Relaxed structures from a DFT study of ZrI4 adsorbed on α-cristobalite SiO2(101) with 4.9 single silanols per nm²

They can include metastable forms and reference structures, such as a clean host or a free molecule. Learned potentials proposed many of the starting structures, and made any amorphous part.

A slab (H16I4O64Si32Zr), relaxed in r2SCAN+rVV10 with the first 40 atoms held:
117
Lattice="12.8567 0 0 -2.0524 12.6918 0 0 0 29" pbc="T T F"
H 7.08 2.814 5
H 3.353 5.987 5
H -0.375 9.16 5
H 8.755 12.333 5
H 1.73 0.184 5.474
H 10.859 3.357 5.474
H 7.132 6.53 5.474
H 3.405 9.703 5.474
O 5.86 1.102 6.332
O 2.133 4.275 6.332
O 11.262 7.448 6.332
O 7.535 10.621 6.332
Si 6.589 2.542 6.355
Si 2.862 5.715 6.355
Si -0.866 8.888 6.355
Si 8.264 12.061 6.355
Si 2.254 0.294 6.843
O 9.267 0.518 6.773
Si 11.383 3.467 6.843
O 5.539 3.691 6.773
Si 7.656 6.64 6.843
O 1.812 6.864 6.773
Si 3.929 9.813 6.843
O 10.941 10.037 6.773
O 0 2.816 6.898
O 9.129 5.989 6.898
O 5.402 9.162 6.898
O 1.675 12.335 6.898
Si 5.232 0.017 7.345
O 2.383 1.84 7.29
Si 1.505 3.19 7.345
O 11.512 5.013 7.29
Si 10.634 6.363 7.345
O 7.785 8.186 7.29
Si 6.907 9.536 7.345
O 4.058 11.358 7.29
O 7.806 2.577 7.414
O 4.078 5.75 7.414
O 0.351 8.923 7.414
O 9.48 12.096 7.414
Si 9.108 1.721 7.85
O 10.409 2.676 7.865
Si 5.379 4.894 7.855
O 6.681 5.847 7.863
Si 1.649 8.065 7.853
O 2.953 9.02 7.864
Si 10.776 11.236 7.852
O -0.775 12.189 7.865
O 5.23 0.627 8.842
O 1.528 3.826 8.826
O 10.669 7.002 8.822
O 6.94 10.189 8.818
O 10.546 10.654 9.34
O 8.929 1.151 9.352
O 5.196 4.343 9.364
O 1.451 7.497 9.352
O 0.132 2.119 10.249
O 9.243 5.304 10.227
O 5.5 8.472 10.177
Si 4.581 0.388 10.3
Si 0.876 3.557 10.273
Si 10.007 6.733 10.263
Si 6.281 9.888 10.252
O 1.711 11.684 10.3
O -0.164 4.744 10.618
O 8.971 7.922 10.598
O 5.233 11.069 10.617
O 3.611 1.622 10.668
Si 9.434 1.347 10.879
Si 5.686 4.543 10.898
Si 1.936 7.68 10.887
Si 11.054 10.816 10.869
O -0.337 10.165 11.03
O 10.903 0.735 11.11
O 7.158 3.926 11.122
O 3.419 7.08 11.09
O 9.524 2.901 11.296
O 5.802 6.104 11.306
Si 4.957 7.477 11.345
O 2.046 9.238 11.308
O -1.652 12.373 11.271
O 5.778 0.367 11.394
Si 12.455 1.077 11.382
O 2.041 3.603 11.391
Si 8.705 4.289 11.379
O 11.169 6.758 11.387
O 7.429 9.904 11.383
Si 1.178 10.6 11.387
Si 5.07 12.242 11.709
O 8.387 0.529 11.807
Si 3.367 2.769 11.79
Si -0.378 5.882 11.754
O 0.906 6.864 11.83
Si 8.745 9.037 11.756
O 10.015 10.034 11.834
O 4.642 3.762 11.851
O -0.187 1.752 12.847
O 8.917 5.001 12.83
O 5.133 8.259 12.768
O 1.334 11.305 12.836
H 4.767 10.506 13.104
H 0.697 1.669 13.228
O 2.998 2.128 13.233
H 9.806 4.931 13.205
O -0.74 5.189 13.18
H 6.004 8.206 13.185
O 8.399 8.297 13.161
O 4.905 11.468 13.18
H 8.711 7.392 13.277
H -0.311 4.355 13.4
H 1.643 10.794 13.594
H 3.667 1.604 13.689
I 6.436 1.852 14.629
I 7.796 11.488 15.002
Zr 5.176 12.049 15.436
I 3.349 9.973 15.658
I 5.306 12.554 18.094

A slab (H16I4O64Si32Zr), relaxed in r2SCAN+rVV10 with the first 40 atoms held:
117
Lattice="12.8567 0 0 -2.0524 12.6918 0 0 0 29" pbc="T T F"
H 7.08 2.814 5
H 3.353 5.987 5
H -0.375 9.16 5
H 8.755 12.333 5
H 1.73 0.184 5.474
H 10.859 3.357 5.474
H 7.132 6.53 5.474
H 3.405 9.703 5.474
O 5.86 1.102 6.332
O 2.133 4.275 6.332
O 11.262 7.448 6.332
O 7.535 10.621 6.332
Si 6.589 2.542 6.355
Si 2.862 5.715 6.355
Si -0.866 8.888 6.355
Si 8.264 12.061 6.355
Si 2.254 0.294 6.843
O 9.267 0.518 6.773
Si 11.383 3.467 6.843
O 5.539 3.691 6.773
Si 7.656 6.64 6.843
O 1.812 6.864 6.773
Si 3.929 9.813 6.843
O 10.941 10.037 6.773
O 0 2.816 6.898
O 9.129 5.989 6.898
O 5.402 9.162 6.898
O 1.675 12.335 6.898
Si 5.232 0.017 7.345
O 2.383 1.84 7.29
Si 1.505 3.19 7.345
O 11.512 5.013 7.29
Si 10.634 6.363 7.345
O 7.785 8.186 7.29
Si 6.907 9.536 7.345
O 4.058 11.358 7.29
O 7.806 2.577 7.414
O 4.078 5.75 7.414
O 0.351 8.923 7.414
O 9.48 12.096 7.414
Si 9.108 1.719 7.848
Si 10.778 11.238 7.848
O 10.408 2.677 7.864
Si 5.377 4.893 7.854
O 6.681 5.846 7.864
Si 1.649 8.065 7.852
O 2.953 9.02 7.865
O -0.774 12.191 7.864
O 5.245 0.628 8.841
O 1.543 3.837 8.819
O 10.63 6.99 8.834
O 6.949 10.188 8.817
O 8.937 1.127 9.342
O 10.565 10.657 9.337
O 5.178 4.33 9.356
O 1.446 7.498 9.351
O 0.137 2.134 10.224
O 5.553 8.445 10.183
Si 4.612 0.374 10.303
Si 0.894 3.564 10.266
O 9.268 5.311 10.323
Si 10.027 6.739 10.31
Si 6.312 9.873 10.256
O 1.759 11.661 10.295
O -0.139 4.749 10.621
O 5.242 11.035 10.625
O 3.627 1.59 10.683
O 9 7.927 10.693
Si 9.462 1.325 10.862
Si 5.7 4.503 10.881
Si 1.965 7.663 10.876
Si -1.755 10.846 10.852
O 3.451 7.057 11.03
O -0.301 10.17 11.016
O 10.934 0.71 11.084
O 7.165 3.857 11.052
O -1.586 12.406 11.235
O 9.549 2.877 11.267
O 5.827 6.061 11.299
Si 4.987 7.435 11.324
O 2.081 9.218 11.31
O 5.813 0.353 11.396
Si 12.479 1.086 11.355
O 2.062 3.588 11.381
Si 8.693 4.243 11.405
O 11.23 6.78 11.388
O 7.464 9.92 11.38
Si 1.218 10.583 11.38
Si 5.103 12.222 11.703
O 8.425 0.5 11.8
Si 3.38 2.75 11.79
Si -0.339 5.882 11.766
O 0.958 6.849 11.84
Si 8.799 9.094 11.794
O 10.055 10.11 11.837
O 4.662 3.731 11.851
O -0.176 1.759 12.824
O 5.135 8.204 12.76
O 1.376 11.285 12.833
O 8.761 4.832 12.906
H 4.801 10.495 13.109
H 0.713 1.696 13.199
O 2.997 2.118 13.236
O -0.68 5.187 13.193
O 8.56 8.387 13.234
O 4.957 11.455 13.185
H -0.366 4.29 13.344
H 9.616 5.083 13.27
H 5.94 8.022 13.258
H 1.667 10.761 13.588
H 3.641 1.551 13.674
H 8.591 8.962 14.007
I 6.451 1.834 14.634
I 7.897 11.577 14.973
Zr 5.232 12.053 15.419
I 3.427 9.968 15.677
I 5.413 12.543 18.077

A slab (H16I4O64Si32Zr), relaxed in r2SCAN+rVV10 with the first 40 atoms held:
117
Lattice="12.8567 0 0 -2.0524 12.6918 0 0 0 29" pbc="T T F"
H 7.08 2.814 5
H 3.353 5.987 5
H -0.375 9.16 5
H 8.755 12.333 5
H 1.73 0.184 5.474
H 10.859 3.357 5.474
H 7.132 6.53 5.474
H 3.405 9.703 5.474
O 5.86 1.102 6.332
O 2.133 4.275 6.332
O 11.262 7.448 6.332
O 7.535 10.621 6.332
Si 6.589 2.542 6.355
Si 2.862 5.715 6.355
Si -0.866 8.888 6.355
Si 8.264 12.061 6.355
Si 2.254 0.294 6.843
O 9.267 0.518 6.773
Si 11.383 3.467 6.843
O 5.539 3.691 6.773
Si 7.656 6.64 6.843
O 1.812 6.864 6.773
Si 3.929 9.813 6.843
O 10.941 10.037 6.773
O 0 2.816 6.898
O 9.129 5.989 6.898
O 5.402 9.162 6.898
O 1.675 12.335 6.898
Si 5.232 0.017 7.345
O 2.383 1.84 7.29
Si 1.505 3.19 7.345
O 11.512 5.013 7.29
Si 10.634 6.363 7.345
O 7.785 8.186 7.29
Si 6.907 9.536 7.345
O 4.058 11.358 7.29
O 7.806 2.577 7.414
O 4.078 5.75 7.414
O 0.351 8.923 7.414
O 9.48 12.096 7.414
Si 10.782 11.239 7.85
Si 9.105 1.718 7.851
O 10.407 2.675 7.864
Si 5.376 4.888 7.861
O 6.679 5.844 7.866
Si 1.651 8.066 7.856
O 2.955 9.019 7.863
O -0.775 12.198 7.862
O 5.292 0.695 8.801
O 1.493 3.842 8.823
O 10.624 7.002 8.823
O 6.916 10.155 8.834
O 8.926 1.128 9.347
O 5.177 4.308 9.361
O 1.457 7.522 9.366
O 10.609 10.672 9.35
O 1.808 11.632 10.104
Si 4.609 0.373 10.214
O -0.01 2.224 10.24
Si 0.83 3.613 10.273
O 9.175 5.358 10.284
Si 9.959 6.777 10.273
O 5.525 8.457 10.29
Si 6.268 9.898 10.287
O 3.528 1.521 10.561
O 8.962 8 10.616
O 5.23 11.093 10.62
O -0.125 4.842 10.673
Si 9.373 1.343 10.888
Si 5.644 4.461 10.909
Si 1.939 7.728 10.902
Si -1.764 10.912 10.879
O 7.13 3.883 11.135
O 3.401 7.098 11.128
O -0.281 10.332 11.124
O 10.844 0.732 11.181
O -1.655 12.497 11.204
O 9.508 2.908 11.25
O 5.718 6.013 11.339
O 2.079 9.291 11.296
Si 1.276 10.683 11.314
O 5.748 0.415 11.356
Si 12.386 1.145 11.351
O 2.022 3.511 11.36
Si 8.67 4.286 11.401
O 11.138 6.817 11.372
Si 4.95 7.43 11.419
O 7.433 9.976 11.406
Si 3.321 2.641 11.705
Si 5.005 12.239 11.744
O 8.325 0.547 11.826
O 4.618 3.585 11.826
Si -0.398 5.99 11.796
Si 8.768 9.134 11.763
O 10.045 10.127 11.819
O 0.874 6.984 11.859
O 1.56 11.522 12.691
O -0.155 1.846 12.826
O 8.876 4.91 12.882
O 5.151 8.118 12.879
H 3.18 0.763 12.96
O 2.954 1.716 13.07
H 2.435 11.409 13.096
H 9.773 4.911 13.243
O -0.818 5.355 13.224
O 8.44 8.469 13.207
O 4.615 11.562 13.17
H 6.018 8.01 13.288
H 11.925 2.088 13.361
H 5.041 10.736 13.422
H 9.052 7.831 13.581
H -0.109 5.053 13.818
I 2.291 4.638 14.536
I -1.142 11.89 14.711
Zr 1.456 1.921 14.82
I 11.886 2.68 15.946
I 3.083 1.597 16.958

A slab (H16I4O64Si32Zr), relaxed in r2SCAN+rVV10 with the first 40 atoms held:
117
Lattice="12.8567 0 0 -2.0524 12.6918 0 0 0 29" pbc="T T F"
H 7.08 2.814 5
H 3.353 5.987 5
H -0.375 9.16 5
H 8.755 12.333 5
H 1.73 0.184 5.474
H 10.859 3.357 5.474
H 7.132 6.53 5.474
H 3.405 9.703 5.474
O 5.86 1.102 6.332
O 2.133 4.275 6.332
O 11.262 7.448 6.332
O 7.535 10.621 6.332
Si 6.589 2.542 6.355
Si 2.862 5.715 6.355
Si -0.866 8.888 6.355
Si 8.264 12.061 6.355
Si 2.254 0.294 6.843
O 9.267 0.518 6.773
Si 11.383 3.467 6.843
O 5.539 3.691 6.773
Si 7.656 6.64 6.843
O 1.812 6.864 6.773
Si 3.929 9.813 6.843
O 10.941 10.037 6.773
O 0 2.816 6.898
O 9.129 5.989 6.898
O 5.402 9.162 6.898
O 1.675 12.335 6.898
Si 5.232 0.017 7.345
O 2.383 1.84 7.29
Si 1.505 3.19 7.345
O 11.512 5.013 7.29
Si 10.634 6.363 7.345
O 7.785 8.186 7.29
Si 6.907 9.536 7.345
O 4.058 11.358 7.29
O 7.806 2.577 7.414
O 4.078 5.75 7.414
O 0.351 8.923 7.414
O 9.48 12.096 7.414
Si 9.106 1.721 7.852
O 10.408 2.675 7.864
Si 5.377 4.892 7.853
O 6.68 5.846 7.864
Si 1.651 8.065 7.853
O 2.953 9.021 7.863
Si 10.78 11.238 7.854
O -0.775 12.193 7.863
O 5.248 0.657 8.824
O 1.524 3.826 8.826
O 10.649 6.997 8.827
O 6.928 10.176 8.824
O 8.912 1.162 9.356
O 5.175 4.321 9.351
O 1.465 7.491 9.351
O 10.589 10.67 9.356
O 0.053 2.174 10.245
O 9.192 5.335 10.25
O 5.462 8.511 10.233
O 1.715 11.697 10.235
Si 4.563 0.416 10.26
Si 0.844 3.589 10.265
Si 9.977 6.754 10.27
Si 6.245 9.93 10.259
O 3.554 1.632 10.591
O -0.168 4.803 10.591
O 8.958 7.964 10.598
O 5.223 11.137 10.58
Si 9.371 1.359 10.896
Si 5.645 4.531 10.886
Si 1.926 7.709 10.89
Si 11.048 10.879 10.897
O 10.844 0.756 11.145
O 7.117 3.919 11.124
O 3.397 7.105 11.153
O -0.338 10.274 11.157
O 9.48 2.917 11.311
O 5.767 6.095 11.266
O 2.039 9.278 11.255
O -1.697 12.445 11.277
O 5.72 0.426 11.391
Si 12.39 1.136 11.385
O 2 3.606 11.399
Si 8.657 4.305 11.39
O 11.136 6.779 11.398
Si 4.946 7.479 11.381
O 7.401 9.951 11.391
Si 1.21 10.656 11.38
Si 3.324 2.746 11.747
Si -0.394 5.919 11.748
Si 8.723 9.086 11.744
Si 4.988 12.251 11.735
O 8.313 0.552 11.818
O 4.593 3.746 11.834
O 0.869 6.927 11.83
O 9.99 10.089 11.834
O -0.246 1.831 12.844
O 8.853 5.018 12.843
O 5.185 8.171 12.838
O 1.451 11.343 12.838
O 4.632 11.511 13.142
H 0.649 1.771 13.206
O 2.988 2.019 13.165
O -0.71 5.193 13.167
H 6.09 8.126 13.177
O 8.374 8.363 13.161
H 2.356 11.29 13.177
H 3.378 1.154 13.33
H -0.379 4.298 13.3
H 9.705 4.878 13.278
H 8.745 7.487 13.318
H 5.048 10.66 13.32
I 6.725 2.27 14.66
I 8.058 11.984 14.732
Zr 8.941 1.407 15.914
I 10.705 3.441 15.97
I 8.304 0.742 18.434
